Relaxed structures: P63/mmc MoSe2(0001) on R3m GeTe(11-20)

11 cells of MoSe2(0001) on 4 of GeTe(11-20), with [5-4-10] along [1-10-1]; the film is strained by +0.8% and −1.4% in the plane and +0.3% along its normal. The learned potential PET-MAD placed the film on the substrate, for up to three pairs of terminations. DFT then relaxed up to 6 Å on each side of the interface, with the rest of the substrate held and the rest of the film rigid, and the same atoms of each slab alone.

The interface (44 Ge, 44 Mo, 88 Se and 44 Te atoms), relaxed in r2SCAN+rVV10:
220
Lattice="8.639 0 0 0.562 12.0039 0 0 0 60.48" pbc="T T F"
Te 4.105 2.761 6.552
Te 8.424 2.761 6.552
Te 4.386 8.762 6.552
Te 8.705 8.762 6.552
Ge 4.02 0.068 6.822
Ge 8.339 0.068 6.822
Ge 4.301 6.07 6.822
Ge 8.62 6.07 6.822
Ge 2.08 2.937 8.432
Ge 6.399 2.937 8.432
Ge 2.361 8.939 8.432
Ge 6.68 8.939 8.432
Te 2.084 5.783 8.626
Te 6.403 5.783 8.626
Te 2.365 11.785 8.626
Te 6.684 11.785 8.626
Te 4.142 2.795 10.819
Te 8.461 2.795 10.819
Te 4.423 8.796 10.819
Te 8.742 8.796 10.819
Ge 4.233 0.078 10.898
Ge 8.552 0.078 10.898
Ge 4.514 6.08 10.898
Ge 8.833 6.08 10.898
Ge 2.281 2.988 12.882
Ge 6.601 2.988 12.882
Te 2.133 5.795 12.882
Te 6.453 5.795 12.882
Ge 2.562 8.99 12.882
Ge 6.882 8.99 12.882
Te 2.414 11.797 12.882
Te 6.734 11.797 12.882
Te 4.152 2.794 14.971
Te 8.472 2.794 14.971
Ge 4.582 5.989 14.971
Ge 8.901 5.989 14.971
Te 4.433 8.796 14.971
Te 8.753 8.796 14.971
Ge 4.863 11.991 14.971
Ge 9.182 11.991 14.971
Ge 2.281 2.988 17.059
Ge 6.601 2.988 17.059
Te 2.133 5.795 17.059
Te 6.453 5.795 17.059
Ge 2.562 8.99 17.059
Ge 6.882 8.99 17.059
Te 2.414 11.797 17.059
Te 6.734 11.797 17.059
Te 4.152 2.794 19.147
Te 8.472 2.794 19.147
Ge 4.582 5.989 19.147
Ge 8.901 5.989 19.147
Te 4.433 8.796 19.147
Te 8.753 8.796 19.147
Ge 4.863 11.991 19.147
Ge 9.182 11.991 19.147
Ge 2.281 2.988 21.235
Ge 6.601 2.988 21.235
Te 2.133 5.795 21.235
Te 6.453 5.795 21.235
Ge 2.562 8.99 21.235
Ge 6.882 8.99 21.235
Te 2.414 11.797 21.235
Te 6.734 11.797 21.235
Ge 4.221 0.084 23.228
Ge 8.541 0.08 23.23
Ge 4.505 6.083 23.229
Ge 8.816 6.071 23.225
Te 4.116 2.792 23.324
Te 8.444 2.791 23.322
Te 4.409 8.792 23.307
Te 8.718 8.786 23.317
Te 2.048 5.803 25.487
Te 6.37 5.806 25.502
Ge 2.335 8.957 25.54
Ge 6.684 8.964 25.544
Te 2.344 11.808 25.482
Te 6.689 11.81 25.483
Ge 2.066 2.952 25.588
Ge 6.392 2.958 25.567
Ge 4.02 0.104 27.313
Ge 8.338 0.146 27.336
Ge 4.264 6.127 27.338
Ge 8.604 6.156 27.322
Te 4.314 8.773 27.435
Te 8.706 8.821 27.409
Te 4.094 2.754 27.46
Te 8.387 2.807 27.46
Se 3.846 0.531 30.828
Se 0.765 1.618 30.826
Se 6.303 2.718 30.818
Se 3.203 3.826 30.835
Se 8.766 4.906 30.829
Se 5.679 5.995 30.815
Se 2.577 7.082 30.819
Se 1.955 10.355 30.817
Se 7.501 11.441 30.82
Se 8.121 8.164 30.862
Se 5.06 9.277 30.853
Mo 5.706 0.901 32.479
Mo 2.616 1.996 32.483
Mo 8.162 3.08 32.476
Mo 5.07 4.178 32.478
Mo 1.978 5.273 32.497
Mo 7.527 6.349 32.5
Mo 4.439 7.449 32.48
Mo 1.351 8.541 32.487
Mo 6.906 9.635 32.508
Mo 3.807 10.724 32.492
Mo 0.72 11.81 32.482
Se 3.85 0.54 34.144
Se 0.758 1.626 34.139
Se 6.305 2.719 34.136
Se 3.217 3.811 34.146
Se 5.664 5.989 34.145
Se 2.586 7.089 34.148
Se 1.949 10.357 34.146
Se 7.504 11.46 34.15
Se 8.761 4.889 34.151
Se 8.138 8.168 34.16
Se 5.039 9.263 34.153
Se 5.735 0.911 37.435
Se 2.644 2.002 37.435
Se 8.193 3.094 37.435
Se 5.103 4.185 37.435
Se 2.012 5.276 37.435
Se 7.561 6.367 37.435
Se 4.471 7.459 37.435
Se 1.38 8.55 37.435
Se 6.929 9.641 37.435
Se 3.838 10.732 37.435
Se 0.748 11.824 37.435
Mo 3.877 0.544 39.097
Mo 0.787 1.636 39.097
Mo 6.336 2.727 39.097
Mo 3.245 3.818 39.097
Mo 8.794 4.909 39.097
Mo 5.704 6.001 39.097
Mo 2.613 7.092 39.097
Mo 8.162 8.183 39.097
Mo 5.071 9.274 39.097
Mo 1.981 10.366 39.097
Mo 7.53 11.457 39.097
Se 5.733 0.911 40.76
Se 2.643 2.003 40.76
Se 8.191 3.094 40.76
Se 5.101 4.185 40.76
Se 2.011 5.277 40.76
Se 7.559 6.368 40.76
Se 4.469 7.459 40.76
Se 1.379 8.55 40.76
Se 6.927 9.642 40.76
Se 3.837 10.733 40.76
Se 0.746 11.824 40.76
Se 3.881 0.542 44.015
Se 0.791 1.633 44.015
Se 6.34 2.724 44.015
Se 3.249 3.816 44.015
Se 8.798 4.907 44.015
Se 5.707 5.998 44.015
Se 2.617 7.09 44.015
Se 8.166 8.181 44.015
Se 5.075 9.272 44.015
Se 1.985 10.363 44.015
Se 7.534 11.454 44.015
Mo 5.738 0.908 45.676
Mo 2.648 1.999 45.676
Mo 8.196 3.09 45.676
Mo 5.106 4.181 45.676
Mo 2.016 5.273 45.676
Mo 7.564 6.364 45.676
Mo 4.474 7.455 45.676
Mo 1.384 8.546 45.676
Mo 6.932 9.638 45.676
Mo 3.842 10.729 45.676
Mo 0.751 11.82 45.676
Se 3.882 0.541 47.337
Se 0.792 1.632 47.337
Se 6.341 2.724 47.337
Se 3.25 3.815 47.337
Se 8.799 4.906 47.337
Se 5.708 5.997 47.337
Se 2.618 7.089 47.337
Se 8.167 8.18 47.337
Se 5.076 9.271 47.337
Se 1.986 10.362 47.337
Se 7.535 11.454 47.337
Se 5.747 0.916 50.638
Se 2.656 2.007 50.638
Se 8.205 3.099 50.638
Se 5.115 4.19 50.638
Se 2.024 5.281 50.638
Se 7.573 6.372 50.638
Se 4.482 7.464 50.638
Se 1.392 8.555 50.638
Se 6.941 9.646 50.638
Se 3.85 10.737 50.638
Se 0.76 11.829 50.638
Mo 3.888 0.55 52.291
Mo 0.797 1.641 52.291
Mo 6.346 2.732 52.291
Mo 3.256 3.823 52.291
Mo 8.804 4.915 52.291
Mo 5.714 6.006 52.291
Mo 2.624 7.097 52.291
Mo 8.172 8.188 52.291
Mo 5.082 9.28 52.291
Mo 1.992 10.371 52.291
Mo 7.54 11.462 52.291
Se 5.746 0.918 53.949
Se 2.656 2.009 53.949
Se 8.204 3.1 53.949
Se 5.114 4.191 53.949
Se 2.024 5.283 53.949
Se 7.572 6.374 53.949
Se 4.482 7.465 53.949
Se 1.391 8.556 53.949
Se 6.94 9.648 53.949
Se 3.85 10.739 53.949
Se 0.759 11.83 53.949

The strained slab of P63/mmc MoSe2(0001) alone (44 Mo and 88 Se atoms), relaxed in r2SCAN+rVV10:
132
Lattice="8.639 0 0 0.562 12.0039 0 0 0 38.4" pbc="T T F"
Se 3.837 0.541 7.655
Se 0.746 1.632 7.655
Se 6.295 2.724 7.655
Se 3.204 3.815 7.655
Se 8.753 4.906 7.655
Se 5.663 5.997 7.655
Se 2.572 7.088 7.655
Se 8.121 8.18 7.655
Se 5.03 9.271 7.655
Se 1.94 10.362 7.655
Se 7.489 11.453 7.655
Mo 5.693 0.906 9.314
Mo 2.603 1.998 9.314
Mo 8.151 3.089 9.314
Mo 5.061 4.18 9.314
Mo 1.971 5.272 9.314
Mo 7.519 6.363 9.314
Mo 4.429 7.454 9.314
Mo 1.338 8.545 9.314
Mo 6.887 9.637 9.314
Mo 3.797 10.728 9.314
Mo 0.707 11.819 9.314
Se 3.837 0.541 10.975
Se 0.746 1.632 10.975
Se 6.295 2.723 10.975
Se 3.204 3.815 10.975
Se 8.753 4.906 10.975
Se 5.662 5.997 10.975
Se 2.572 7.088 10.975
Se 8.121 8.18 10.975
Se 5.03 9.271 10.975
Se 1.94 10.362 10.975
Se 7.489 11.453 10.975
Se 5.703 0.91 14.246
Se 2.612 2.001 14.246
Se 8.161 3.093 14.246
Se 5.07 4.184 14.246
Se 1.98 5.275 14.246
Se 7.529 6.366 14.246
Se 4.438 7.458 14.246
Se 1.348 8.549 14.246
Se 6.897 9.64 14.246
Se 3.806 10.732 14.246
Se 0.716 11.823 14.246
Mo 3.845 0.543 15.909
Mo 0.755 1.635 15.909
Mo 6.303 2.726 15.909
Mo 3.213 3.817 15.909
Mo 8.762 4.909 15.909
Mo 5.671 6 15.909
Mo 2.581 7.091 15.909
Mo 8.13 8.182 15.909
Mo 5.039 9.274 15.909
Mo 1.949 10.365 15.909
Mo 7.497 11.456 15.909
Se 5.701 0.911 17.571
Se 2.611 2.002 17.571
Se 8.159 3.093 17.571
Se 5.069 4.184 17.571
Se 1.978 5.276 17.571
Se 7.527 6.367 17.571
Se 4.437 7.458 17.571
Se 1.346 8.55 17.571
Se 6.895 9.641 17.571
Se 3.805 10.732 17.571
Se 0.714 11.823 17.571
Se 3.849 0.541 20.826
Se 0.759 1.632 20.826
Se 6.307 2.724 20.826
Se 3.217 3.815 20.826
Se 8.766 4.906 20.826
Se 5.675 5.997 20.826
Se 2.585 7.089 20.826
Se 8.133 8.18 20.826
Se 5.043 9.271 20.826
Se 1.953 10.362 20.826
Se 7.501 11.454 20.826
Mo 5.706 0.907 22.487
Mo 2.616 1.998 22.487
Mo 8.164 3.089 22.487
Mo 5.074 4.181 22.487
Mo 1.984 5.272 22.487
Mo 7.532 6.363 22.487
Mo 4.442 7.454 22.487
Mo 1.351 8.546 22.487
Mo 6.9 9.637 22.487
Mo 3.81 10.728 22.487
Mo 0.719 11.819 22.487
Se 3.85 0.54 24.149
Se 0.76 1.631 24.149
Se 6.308 2.723 24.149
Se 3.218 3.814 24.149
Se 8.766 4.905 24.149
Se 5.676 5.996 24.149
Se 2.586 7.088 24.149
Se 8.134 8.179 24.149
Se 5.044 9.27 24.149
Se 1.954 10.361 24.149
Se 7.502 11.453 24.149
Se 5.715 0.915 27.449
Se 2.624 2.006 27.449
Se 8.173 3.098 27.449
Se 5.082 4.189 27.449
Se 1.992 5.28 27.449
Se 7.541 6.372 27.449
Se 4.45 7.463 27.449
Se 1.36 8.554 27.449
Se 6.909 9.645 27.449
Se 3.818 10.736 27.449
Se 0.728 11.828 27.449
Mo 3.856 0.549 29.102
Mo 0.765 1.64 29.102
Mo 6.314 2.731 29.102
Mo 3.224 3.822 29.102
Mo 8.772 4.914 29.102
Mo 5.682 6.005 29.102
Mo 2.591 7.096 29.102
Mo 8.14 8.188 29.102
Mo 5.05 9.279 29.102
Mo 1.959 10.37 29.102
Mo 7.508 11.461 29.102
Se 5.714 0.917 30.76
Se 2.623 2.008 30.76
Se 8.172 3.099 30.76
Se 5.082 4.191 30.76
Se 1.991 5.282 30.76
Se 7.54 6.373 30.76
Se 4.45 7.464 30.76
Se 1.359 8.556 30.76
Se 6.908 9.647 30.76
Se 3.818 10.738 30.76
Se 0.727 11.829 30.76
